Relaxed structures: Al0.4375Ga0.5625As/AlAs0.5625P0.4375 on AlAs0.3125P0.6875(001)

Each layer is strained to the substrate's lattice, and an alloy is one quasirandom cell.

Bulk Al0.4375Ga0.5625As, strained in its (001) plane (7 Al, 16 As and 9 Ga atoms), relaxed in r2SCAN+rVV10:
32
Lattice="7.8164 0 0 0 7.8164 0 0 0 11.5543" pbc="T T T"
Al 0 3.91 0.719
Ga 3.912 3.911 0.73
Al 0 7.814 0.72
Ga 3.912 7.814 0.73
As 1.951 0.002 2.168
As 5.867 0 2.172
As 1.952 3.906 2.166
As 5.866 3.908 2.17
Al 1.957 1.956 3.612
Ga 5.856 1.956 3.617
Ga 1.958 5.86 3.609
Ga 5.858 5.86 3.612
As 0 5.866 5.049
As 0.001 1.952 5.053
As 3.905 1.955 5.059
As 3.908 5.862 5.055
Al 7.815 -0.001 6.497
Ga 3.911 3.911 6.497
Ga 7.814 3.912 6.492
Ga 3.912 7.814 6.499
As 1.953 0.001 7.94
As 5.865 0.002 7.945
As 1.955 3.908 7.939
As 5.862 3.905 7.943
Al 1.956 1.954 9.386
Al 5.86 1.953 9.393
Al 1.954 5.863 9.381
Ga 5.857 5.861 9.386
As 0.001 1.954 10.832
As 3.908 1.955 10.838
As 0.001 5.862 10.828
As 3.904 5.861 10.834

Bulk AlAs0.5625P0.4375, strained in its (001) plane (16 Al, 9 As and 7 P atoms), relaxed in r2SCAN+rVV10:
32
Lattice="7.8164 0 0 0 7.8164 0 0 0 11.2418" pbc="T T T"
Al 3.918 3.91 0.62
Al 7.808 3.956 0.665
Al 3.955 7.814 0.657
Al 7.769 7.769 0.701
As 1.97 3.924 2.084
As 5.848 3.922 2.087
As 1.968 7.801 2.082
P 5.847 7.8 2.083
Al 5.86 1.911 3.457
Al 1.956 1.952 3.511
Al 5.815 5.903 3.503
Al 2.003 5.865 3.557
As 3.929 1.948 4.932
As 7.795 1.948 4.93
P 3.931 5.869 4.93
As 7.796 5.868 4.928
Al 3.958 3.956 6.327
Al 3.952 7.769 6.335
Al 7.766 3.91 6.372
Al 7.772 7.814 6.381
As 1.969 7.802 7.749
As 1.969 3.924 7.75
P 5.847 3.923 7.755
P 5.846 7.802 7.755
Al 5.815 1.954 9.09
Al 5.859 5.862 9.134
Al 2.002 1.948 9.17
Al 1.956 5.869 9.214
P 3.933 1.945 10.529
As 7.793 1.945 10.527
P 3.931 5.87 10.527
P 7.793 5.871 10.525

A superlattice of the two layers (34 Al, 39 As, 14 Ga and 9 P atoms), relaxed in r2SCAN:
96
Lattice="7.8164 0 0 0 7.8164 0 0 0 34.195" pbc="T T T"
Ga 3.921 3.945 0.714
Al 7.811 3.913 0.736
Ga 3.909 7.781 0.732
Al 0.003 7.811 0.753
As 1.962 3.911 2.16
As 5.86 3.915 2.178
As 1.96 7.814 2.183
As 5.859 7.81 2.183
Al 1.964 1.961 3.609
Ga 5.846 1.956 3.616
Ga 1.959 5.855 3.617
Ga 5.858 5.86 3.625
As 0.001 1.953 5.044
As 3.903 1.956 5.065
As 0.002 5.865 5.057
As 3.907 5.861 5.064
Al 0 0.004 6.495
Ga 3.912 -0.001 6.503
Ga 3.911 3.91 6.503
Ga 7.814 3.909 6.491
As 1.952 0.002 7.94
As 5.868 0.003 7.944
As 1.953 3.907 7.94
As 5.864 3.903 7.943
Al 1.956 1.955 9.383
Al 5.861 1.953 9.391
Al 1.952 5.863 9.376
Ga 5.857 5.859 9.382
As 0.002 1.956 10.826
As 3.906 1.958 10.83
As 0.002 5.86 10.822
As 3.902 5.86 10.828
Ga 3.913 0 12.272
Al 0.004 3.911 12.268
Ga 3.908 3.91 12.281
Al 0 7.814 12.26
As 1.95 0.006 13.703
As 5.869 0.002 13.707
As 1.949 3.905 13.725
As 5.869 3.906 13.711
Ga 5.857 5.863 15.144
Al 1.951 1.944 15.161
Ga 5.866 1.953 15.155
Ga 1.957 5.876 15.15
As 0 1.942 16.611
As 3.909 1.942 16.593
As 3.912 5.872 16.592
As 7.811 5.872 16.589
Al 0.002 3.918 18.024
Al 3.907 3.906 18.011
Al 3.947 0 18.051
Al 7.776 7.804 18.064
As 5.856 3.917 19.45
As 1.961 3.917 19.468
As 1.96 7.807 19.466
P 5.855 7.805 19.451
Al 5.86 1.912 20.829
Al 1.955 1.952 20.895
Al 1.995 5.864 20.929
Al 5.825 5.901 20.864
As 3.932 1.949 22.304
As 7.791 1.948 22.304
P 3.934 5.868 22.288
As 7.794 5.867 22.3
Al 7.765 3.911 23.74
Al 3.958 3.958 23.69
Al 3.953 7.767 23.698
Al 7.77 7.813 23.748
As 1.969 3.924 25.112
P 5.845 3.923 25.116
As 1.969 7.8 25.111
P 5.845 7.801 25.116
Al 5.816 1.954 26.446
Al 2.003 1.948 26.528
Al 5.858 5.862 26.49
Al 1.955 5.868 26.574
P 3.935 1.946 27.881
As 7.792 1.946 27.883
P 3.932 5.87 27.88
P 7.79 5.871 27.879
Al 3.922 3.91 29.211
Al 3.958 7.814 29.246
Al 7.803 3.958 29.26
Al 7.765 7.767 29.294
As 1.972 3.927 30.663
As 5.844 3.925 30.688
As 1.97 7.799 30.659
P 5.844 7.798 30.679
Al 5.861 1.909 32.05
Al 1.954 1.952 32.076
Al 2.01 5.866 32.133
Al 5.805 5.905 32.106
As 3.914 1.946 33.505
As 7.809 1.946 33.504
P 3.915 5.872 33.527
As 7.808 5.87 33.499
